Relaxed surfaces of As3Sc4Te2K (P63/mmc)

Miller indices refer to the conventional cell with roughly a = 4.0 Å, c = 35.9 Å. A slab's termination, or an adsorbate's site, needn't be the most stable one. Unless it was free, the lattice is the bulk crystal's, which may come from another functional.

A (0001) slab with K2Te4 beyond the crystal's formula (12 As, 6 K, 16 Sc and 12 Te atoms), relaxed in r2SCAN:
46
Lattice="3.9952 0 0 0 6.9199 0 0 0 56.3312" pbc="T T F"
Te 1.812 1.381 7.667
Te 1.817 4.059 7.839
K 3.815 6.218 9.892
K 3.813 2.591 10.334
Te 1.825 1.105 12.812
Te 3.823 4.619 12.921
Sc 1.824 3.422 14.598
Sc 3.823 6.914 14.604
As 3.823 2.284 16.157
As 1.825 5.748 16.155
Sc 1.825 1.127 17.694
Sc 3.824 4.596 17.692
As 1.826 3.439 19.247
As 3.823 6.898 19.252
Sc 3.824 2.285 20.785
Sc 1.826 5.745 20.786
As 1.827 1.133 22.341
As 3.824 4.591 22.342
Sc 1.826 3.439 23.873
Sc 3.824 6.899 23.872
Te 3.824 2.285 25.622
Te 1.826 5.745 25.621
K 1.826 1.131 28.166
K 3.824 4.591 28.166
Te 3.824 2.285 30.71
Te 1.826 5.745 30.71
Sc 1.826 3.439 32.459
Sc 3.824 6.899 32.459
As 1.827 1.133 33.99
As 3.824 4.591 33.989
Sc 3.824 2.285 35.546
Sc 1.826 5.745 35.545
As 1.826 3.439 37.084
As 3.823 6.898 37.08
Sc 1.825 1.127 38.637
Sc 3.824 4.596 38.64
As 3.823 2.284 40.174
As 1.825 5.748 40.176
Sc 1.824 3.422 41.734
Sc 3.823 6.914 41.727
Te 3.823 4.619 43.41
Te 1.825 1.105 43.519
K 3.813 2.591 45.998
K 3.815 6.218 46.439
Te 1.817 4.059 48.493
Te 1.812 1.381 48.664

A (0001) slab with Te4 beyond the crystal's formula (12 As, 4 K, 16 Sc and 12 Te atoms), relaxed in r2SCAN:
44
Lattice="3.9952 0 0 0 6.9199 0 0 0 56.3312" pbc="T T F"
Te 0 0.548 7.144
Te 1.998 2.577 7.229
K 0 2.078 10.351
Te 1.998 0.914 12.876
Te 0 4.428 12.858
Sc 1.998 3.256 14.572
Sc 0 6.699 14.598
As 0 2.096 16.16
As 1.998 5.553 16.167
Sc 1.998 0.944 17.685
Sc 0 4.398 17.689
As 1.998 3.248 19.252
As 0 6.708 19.252
Sc 0 2.094 20.785
Sc 1.998 5.556 20.783
As 1.998 0.942 22.342
As 0 4.401 22.341
Sc 1.998 3.248 23.872
Sc 0 6.708 23.872
Te 0 2.094 25.62
Te 1.998 5.554 25.62
K 1.998 0.941 28.166
K 0 4.401 28.166
Te 0 2.094 30.711
Te 1.998 5.554 30.711
Sc 1.998 3.248 32.459
Sc 0 6.708 32.459
As 1.998 0.941 33.99
As 0 4.402 33.99
Sc 0 2.096 35.548
Sc 1.998 5.554 35.546
As 1.998 3.248 37.079
As 0 6.708 37.079
Sc 1.998 0.938 38.642
Sc 0 4.404 38.646
As 0 2.093 40.164
As 1.998 5.556 40.171
Sc 1.998 3.239 41.733
Sc 0 6.716 41.759
Te 1.998 0.968 43.473
Te 0 4.374 43.455
K 1.998 5.538 45.98
Te 0 6.037 49.102
Te 1.998 4.008 49.187

A (0001) slab (12 As, 4 K, 16 Sc and 8 Te atoms), relaxed in r2SCAN:
40
Lattice="3.9952 0 0 0 6.9199 0 0 0 51.2419" pbc="T T F"
K 1.998 5.754 8.136
Te 1.998 1.211 10.311
Te 0 4.56 10.358
Sc 0 0.014 12.046
Sc 1.998 3.446 12.109
As 0 2.302 13.622
As 1.998 5.773 13.605
Sc 1.998 1.147 15.165
Sc 0 4.621 15.159
As 0 0 16.707
As 1.998 3.461 16.705
Sc 0 2.309 18.247
Sc 1.998 5.765 18.249
As 1.998 1.154 19.8
As 0 4.614 19.8
Sc 0 0.001 21.33
Sc 1.998 3.46 21.331
Te 0 2.307 23.078
Te 1.998 5.767 23.079
K 1.998 1.153 25.621
K 0 4.613 25.621
Te 0 2.307 28.163
Te 1.998 5.767 28.164
Sc 0 0 29.911
Sc 1.998 3.461 29.912
As 1.998 1.154 31.442
As 0 4.614 31.442
Sc 0 2.305 32.992
Sc 1.998 5.769 32.995
As 0 0.001 34.537
As 1.998 3.46 34.535
Sc 1.998 1.161 36.083
Sc 0 4.607 36.077
As 0 2.313 37.637
As 1.998 5.762 37.62
Sc 0 6.906 39.133
Sc 1.998 3.474 39.196
Te 1.998 1.1 40.884
Te 0 4.671 40.931
K 0 2.294 43.106

A (0001) slab with As3Sc4Te2 beyond the crystal's formula (9 As, 2 K, 12 Sc and 6 Te atoms), relaxed in r2SCAN:
29
Lattice="3.9952 0 0 -1.9976 3.4599 0 0 0 63.9937" pbc="T T F"
Te 1.998 1.153 7.766
Sc 0 0 9.484
As 0 2.307 11.085
Sc 1.998 1.153 12.593
As 0 0 14.165
Sc 0 2.307 15.688
As 1.998 1.153 17.251
Sc 0 0 18.777
Te 0 2.307 20.529
K 1.998 1.153 23.071
Te 0 2.307 25.62
Sc 0 0 27.37
As 1.998 1.153 28.901
Sc 0 2.307 30.454
As 0 0 31.997
Sc 1.998 1.153 33.54
As 0 2.307 35.092
Sc 0 0 36.624
Te 1.998 1.153 38.373
K 0 2.307 40.922
Te 1.998 1.153 43.465
Sc 0 0 45.217
As 0 2.307 46.742
Sc 1.998 1.153 48.305
As 0 0 49.828
Sc 0 2.307 51.401
As 1.998 1.153 52.909
Sc 0 0 54.51
Te 0 2.307 56.228

A (0001) slab with K beyond the crystal's formula (6 As, 3 K, 8 Sc and 4 Te atoms), relaxed in r2SCAN:
21
Lattice="3.9952 0 0 -1.9976 3.4599 0 0 0 51.2419" pbc="T T F"
K 1.998 1.153 7.931
Te 0 2.307 10.333
Sc 0 0 12.112
As 1.998 1.153 13.604
Sc 0 2.307 15.176
As 0 0 16.699
Sc 1.998 1.153 18.247
As 0 2.307 19.794
Sc 0 0 21.325
Te 1.998 1.153 23.074
K 0 2.307 25.621
Te 1.998 1.153 28.168
Sc 0 0 29.917
As 0 2.307 31.448
Sc 1.998 1.153 32.994
As 0 0 34.543
Sc 0 2.307 36.066
As 1.998 1.153 37.638
Sc 0 0 39.13
Te 0 2.307 40.909
K 1.998 1.153 43.311
